Relaxed surfaces of Zr6Co16Zn7 (Fm-3m)

Miller indices refer to the conventional cell with roughly a = 11.7 Å. A slab's termination, or an adsorbate's site, needn't be the most stable one. Unless it was free, the lattice is the bulk crystal's, which may come from another functional.

A (100) slab (32 Co, 14 Zn and 12 Zr atoms, net moment 8.4 μB), relaxed in r2SCAN with the first 24 atoms held:
58
Lattice="8.264 0 0 0 8.264 0 0 0 25.1492" pbc="T T F"
Co 2.057 0 10.411
Co 6.207 0 10.411
Co 0 2.057 10.411
Co 0 6.207 10.411
Zn 0 0 11.854
Zn 4.132 0 11.854
Zr 2.313 2.313 11.854
Zr 5.951 2.313 11.854
Zn 0 4.132 11.854
Zr 2.313 5.951 11.854
Zr 5.951 5.951 11.854
Co 2.057 0 13.296
Co 6.207 0 13.296
Co 0 2.057 13.296
Co 0 6.207 13.296
Co 4.132 1.227 13.9
Co 1.227 4.132 13.9
Co 7.037 4.132 13.9
Co 4.132 7.037 13.9
Zr 4.132 4.132 14.377
Zn 2.066 2.066 14.751
Zn 6.198 2.066 14.751
Zn 2.066 6.198 14.751
Zn 6.198 6.198 14.751
Co 4.132 2.311 7.646
Co 2.311 4.132 7.646
Co 5.953 4.132 7.646
Co 4.132 5.953 7.646
Co 2.989 0 8.046
Co 5.275 0 8.046
Co 0 2.989 8.046
Co 0 5.275 8.046
Zr 0 0 8.763
Zn 2.024 2.024 8.929
Zn 6.24 2.024 8.929
Zn 2.024 6.24 8.929
Zn 6.24 6.24 8.929
Zr 4.132 4.132 9.639
Co 4.132 1.232 9.784
Co 1.232 4.132 9.784
Co 7.032 4.132 9.784
Co 4.132 7.032 9.784
Zr 0 0 15.154
Co 2.858 0 15.741
Co 5.406 0 15.741
Co 0 2.858 15.741
Co 0 5.406 15.741
Co 4.132 2.07 16.231
Co 2.07 4.132 16.231
Co 6.194 4.132 16.231
Co 4.132 6.194 16.231
Zr 1.818 1.818 17.436
Zr 6.447 1.818 17.436
Zr 1.818 6.447 17.436
Zr 6.447 6.447 17.436
Zn 4.132 4.132 17.496
Zn 4.132 0 17.838
Zn 0 4.132 17.838
